Relaxed structures: Cmcm AgCuS(110) on P4/nmm BiOBr(001)

1 cell of AgCuS(110) on 2 of BiOBr(001), with [1-10] along [100]; the film is strained by +0.9% and −3.2% in the plane and +0.6% along its normal. The learned potential PET-MAD placed the film on the substrate, for up to three pairs of terminations. DFT then relaxed up to 6 Å on each side of the interface, with the rest of the substrate held and the rest of the film rigid, and the same atoms of each slab alone.

The interface (14 Ag, 12 Bi, 12 Br, 14 Cu, 12 O and 14 S atoms), relaxed in r2SCAN+rVV10:
78
Lattice="3.9257 0 0 0 7.8514 0 0 0 60.48" pbc="T T F"
Br 1.959 0.004 6.634
Br 1.959 3.93 6.634
Bi 3.92 1.962 8.227
Bi 3.92 5.888 8.227
O 3.923 0.003 9.469
O 1.96 1.964 9.468
O 3.923 3.929 9.469
O 1.96 5.89 9.468
Bi 1.96 0.003 10.714
Bi 1.96 3.929 10.714
Br 0 1.963 12.255
Br 0 5.889 12.255
Br 1.963 0 14.808
Br 1.963 3.926 14.808
Bi 0 1.963 16.356
Bi 0 5.889 16.356
O 0 0 17.604
O 1.963 1.963 17.604
O 0 3.926 17.604
O 1.963 5.889 17.604
Bi 1.963 0 18.853
Bi 1.963 3.926 18.853
Br 0 1.963 20.401
Br 0 5.889 20.401
Br 1.963 0 22.954
Br 1.963 3.926 22.954
Bi 3.918 1.959 24.48
Bi 3.918 5.889 24.481
O 1.955 1.948 25.727
O 3.918 3.924 25.716
O 1.956 5.899 25.728
O 3.919 7.85 25.745
Bi 1.958 3.923 26.95
Bi 1.957 7.851 26.957
Br 3.909 1.998 28.558
Br 3.908 5.847 28.556
Cu 0.086 7.837 30.378
S 2.056 7.84 31.271
Ag 0.908 5.814 32.048
Ag 0.893 2.002 32.059
S 3.444 3.914 32.616
Cu 2.203 7.831 33.547
Cu 1.435 3.911 33.854
S 0.236 7.83 34.654
Ag 2.994 2.036 35.247
Ag 2.994 5.775 35.253
S 1.621 3.903 36.089
Cu 0.212 7.829 36.911
Cu 3.573 3.903 37.24
S 2.165 7.829 38.061
Ag 0.933 1.941 38.782
Ag 0.932 5.866 38.783
S 3.625 3.903 39.504
Cu 2.217 7.829 40.326
Cu 1.652 3.903 40.655
S 0.244 7.829 41.477
Ag 2.938 1.941 42.198
Ag 2.937 5.866 42.199
S 1.704 3.903 42.92
Cu 0.296 7.829 43.742
Cu 3.657 3.903 44.071
S 2.249 7.829 44.892
Ag 1.017 1.941 45.614
Ag 1.016 5.866 45.615
S 3.709 3.903 46.335
Cu 2.301 7.829 47.157
Cu 1.736 3.903 47.486
S 0.328 7.829 48.308
Ag 2.917 1.893 49.091
Ag 2.912 5.918 49.095
S 1.687 3.904 49.76
Cu 0.418 7.827 50.531
Cu 3.633 3.901 50.892
S 2.356 7.832 51.77
Ag 0.896 1.819 52.39
Ag 0.916 5.982 52.389
S 3.799 3.908 53.195
Cu 1.837 3.884 53.869

The strained slab of Cmcm AgCuS(110) alone (14 Ag, 14 Cu and 14 S atoms), relaxed in r2SCAN+rVV10:
42
Lattice="3.9257 0 0 0 7.8514 0 0 0 38.4" pbc="T T F"
Cu 0.08 7.808 7.535
S 2.045 7.815 8.206
Ag 0.983 2.031 9.014
Ag 0.998 5.741 9.013
S 3.478 3.89 9.614
Cu 2.155 7.815 10.522
Cu 1.482 3.886 10.861
S 0.189 7.815 11.627
Ag 2.921 1.98 12.307
Ag 2.929 5.791 12.298
S 1.58 3.889 13.088
Cu 0.171 7.815 13.91
Cu 3.532 3.889 14.239
S 2.124 7.815 15.061
Ag 0.892 1.927 15.782
Ag 0.891 5.852 15.783
S 3.584 3.889 16.504
Cu 2.176 7.815 17.326
Cu 1.611 3.889 17.655
S 0.203 7.815 18.476
Ag 2.897 1.927 19.198
Ag 2.896 5.852 19.198
S 1.663 3.889 19.919
Cu 0.255 7.815 20.741
Cu 3.616 3.889 21.07
S 2.208 7.815 21.892
Ag 0.976 1.927 22.613
Ag 0.975 5.852 22.614
S 3.668 3.889 23.335
Cu 2.26 7.815 24.157
Cu 1.695 3.889 24.486
S 0.287 7.815 25.308
Ag 2.877 1.879 26.09
Ag 2.871 5.904 26.095
S 1.646 3.89 26.76
Cu 0.377 7.813 27.531
Cu 3.592 3.887 27.891
S 2.315 7.818 28.77
Ag 0.855 1.805 29.389
Ag 0.875 5.969 29.389
S 3.758 3.894 30.194
Cu 1.796 3.87 30.869
